Relaxed structures: I4/mcm TlInSe2(110) on I4/mmm Bi2O2Se(112)

2 cells of TlInSe2(110) on 2 of Bi2O2Se(112), with [001] along [11-1]; the film is strained by −2.4% and −3.7% in the plane and +3.0% along its normal. The learned potential PET-MAD placed the film on the substrate, for up to three pairs of terminations. DFT then relaxed up to 6 Å on each side of the interface, with the rest of the substrate held and the rest of the film rigid, and the same atoms of each slab alone.

The interface (36 Bi, 16 In, 36 O, 50 Se and 16 Tl atoms), relaxed in r2SCAN+rVV10:
154
Lattice="0 6.7008 0 -10.987 0 0 0 0 60.48" pbc="T T F"
Bi -8.242 0.804 7.434
Bi -2.749 0.804 7.434
Se -5.501 2.231 7.795
Se -0.007 2.231 7.795
O -9.552 5.794 7.772
O -6.933 5.794 7.771
O -4.059 5.794 7.772
O -1.439 5.794 7.771
Bi -8.243 4.15 8.406
Bi -2.75 4.15 8.406
Bi -5.495 6.309 9.358
Bi -0.002 6.309 9.358
Se -8.241 1.183 10.159
Se -2.748 1.183 10.159
O -9.591 4.517 10.177
O -6.894 4.517 10.175
O -4.098 4.517 10.177
O -1.4 4.517 10.175
Bi -5.492 2.854 10.861
Bi 0.001 2.854 10.861
Bi -8.24 5.119 11.956
Bi -2.747 5.119 11.956
Se -5.494 0.055 12.692
Se 0 0.055 12.692
O -9.614 3.405 12.692
O -6.867 3.405 12.692
O -4.12 3.405 12.692
O -1.373 3.405 12.692
Bi -8.24 1.692 13.427
Bi -2.747 1.692 13.427
Bi -5.494 3.993 14.461
Bi 0 3.993 14.461
O -9.614 2.279 15.197
O -6.867 2.279 15.197
O -4.12 2.279 15.197
O -1.373 2.279 15.197
Se -8.24 5.63 15.197
Se -2.747 5.63 15.197
Bi -5.494 0.566 15.933
Bi 0 0.566 15.933
Bi -8.24 2.867 16.967
Bi -2.747 2.867 16.967
O -9.614 1.153 17.703
O -6.867 1.153 17.703
O -4.12 1.153 17.703
O -1.373 1.153 17.703
Se -5.494 4.504 17.703
Se 0 4.504 17.703
Bi -8.24 6.141 18.438
Bi -2.747 6.141 18.438
Bi -5.494 1.741 19.472
Bi 0 1.741 19.472
O -9.614 0.027 20.208
O -6.867 0.027 20.208
O -4.12 0.027 20.208
O -1.373 0.027 20.208
Se -8.24 3.378 20.208
Se -2.747 3.378 20.208
Bi -5.494 5.015 20.944
Bi 0 5.015 20.944
Bi -8.24 0.615 21.978
Bi -2.747 0.615 21.978
Se -5.494 2.252 22.713
Se 0 2.252 22.713
O -9.614 5.602 22.713
O -6.867 5.602 22.713
O -4.12 5.602 22.713
O -1.373 5.602 22.713
Bi -8.24 3.914 23.419
Bi -2.746 3.937 23.45
Bi -10.969 6.175 24.543
Bi -5.51 6.175 24.542
Se -8.239 1.102 25.212
O -9.589 4.499 25.218
O -6.889 4.499 25.218
O -4.099 4.505 25.238
O -1.393 4.504 25.237
Se -2.746 1.134 25.314
Bi -5.489 2.718 26.042
Bi -0.001 2.717 26.043
Bi -8.239 4.925 26.942
Bi -2.745 4.907 27.002
O -9.55 3.259 27.623
O -6.927 3.26 27.623
Se -5.483 0.105 27.659
Se -0.008 0.105 27.659
O -4.073 3.256 27.676
O -1.417 3.256 27.676
Bi -2.746 1.545 28.077
Bi -8.238 1.588 28.122
Tl -10.95 4.363 29.919
Tl -5.521 4.363 29.918
Se -2.741 5.8 30.639
Se -8.234 2.623 30.823
In -2.739 0.832 32.603
Se -4.718 2.511 32.616
Se -0.762 2.515 32.618
In -8.234 0.875 32.726
In -2.742 4.181 32.727
Se -10.218 5.915 32.74
Se -6.247 5.918 32.741
In -8.231 4.28 32.905
Se -2.74 5.911 34.665
Se -8.234 2.502 34.773
Tl -10.977 0.857 35.631
Tl -5.489 0.859 35.622
Tl -10.982 4.209 35.622
Tl -5.484 4.208 35.631
Se -2.737 2.534 36.547
Se -8.23 5.884 36.547
In -8.22 0.845 38.567
In -2.749 0.87 38.563
Se -10.197 2.519 38.565
Se -6.266 2.545 38.569
In -8.242 4.22 38.563
In -2.726 4.195 38.567
Se -4.704 5.87 38.565
Se -0.772 5.896 38.569
Se -2.74 2.532 40.584
Se -8.234 5.882 40.584
Tl -10.982 0.859 41.501
Tl -5.484 0.857 41.51
Tl -10.977 4.208 41.51
Tl -5.489 4.209 41.501
Se -8.23 2.534 42.425
Se -2.737 5.884 42.425
In -2.726 0.845 44.446
In -8.242 0.87 44.442
Se -4.704 2.519 44.444
Se -0.772 2.545 44.448
In -8.22 4.195 44.446
In -2.749 4.22 44.442
Se -10.197 5.87 44.444
Se -6.266 5.896 44.448
Se -8.234 2.532 46.463
Se -2.74 5.882 46.463
Tl -10.977 0.857 47.389
Tl -5.489 0.859 47.38
Tl -10.982 4.209 47.38
Tl -5.484 4.208 47.389
Se -2.737 2.53 48.33
Se -8.23 5.881 48.33
Se -6.268 2.444 50.318
Se -10.197 2.615 50.321
Se -0.775 5.794 50.318
Se -4.704 5.965 50.321
In -8.343 0.831 50.359
In -2.631 0.877 50.355
In -8.125 4.227 50.355
In -2.85 4.181 50.359
Se -2.734 2.528 52.36
Se -8.228 5.879 52.36
Tl -5.485 0.876 52.939
Tl -10.979 4.227 52.939

The strained slab of I4/mcm TlInSe2(110) alone (16 In, 32 Se and 16 Tl atoms), relaxed in r2SCAN+rVV10:
64
Lattice="0 6.7008 0 -10.987 0 0 0 0 36" pbc="T T F"
Tl -10.975 0.904 6.593
Tl -5.482 4.255 6.593
Se -8.226 2.563 7.161
Se -2.733 5.914 7.161
In -8.132 0.914 9.164
In -2.835 0.863 9.163
Se -0.768 2.485 9.185
Se -4.706 2.643 9.177
In -8.328 4.213 9.163
In -2.64 4.264 9.164
Se -6.261 5.835 9.185
Se -10.199 5.994 9.177
Se -8.231 2.564 11.192
Se -2.738 5.915 11.192
Tl -10.974 0.887 12.125
Tl -5.486 0.888 12.116
Tl -10.979 4.239 12.116
Tl -5.48 4.237 12.125
Se -2.734 2.563 13.04
Se -8.227 5.913 13.04
In -8.216 0.874 15.061
In -2.746 0.899 15.057
Se -10.194 2.549 15.059
Se -6.262 2.575 15.063
In -8.239 4.25 15.057
In -2.723 4.224 15.061
Se -4.7 5.899 15.059
Se -0.769 5.925 15.063
Se -2.737 2.561 17.078
Se -8.231 5.912 17.078
Tl -10.979 0.888 17.995
Tl -5.48 0.887 18.004
Tl -10.974 4.237 18.004
Tl -5.486 4.239 17.995
Se -8.227 2.563 18.919
Se -2.734 5.913 18.919
In -8.239 0.899 20.936
In -2.723 0.874 20.94
Se -4.7 2.549 20.937
Se -0.769 2.575 20.942
In -8.216 4.224 20.94
In -2.746 4.25 20.936
Se -10.194 5.899 20.937
Se -6.262 5.925 20.942
Se -8.231 2.561 22.957
Se -2.737 5.912 22.957
Tl -10.974 0.887 23.883
Tl -5.486 0.888 23.874
Tl -10.979 4.239 23.874
Tl -5.48 4.237 23.883
Se -2.733 2.56 24.824
Se -8.227 5.91 24.824
In -2.628 0.906 26.849
Se -6.265 2.474 26.812
Se -10.194 2.645 26.815
In -8.121 4.257 26.849
Se -0.772 5.824 26.812
Se -4.7 5.995 26.815
In -8.34 0.86 26.853
In -2.846 4.211 26.853
Se -2.731 2.558 28.853
Se -8.225 5.908 28.853
Tl -5.482 0.906 29.433
Tl -10.975 4.256 29.433
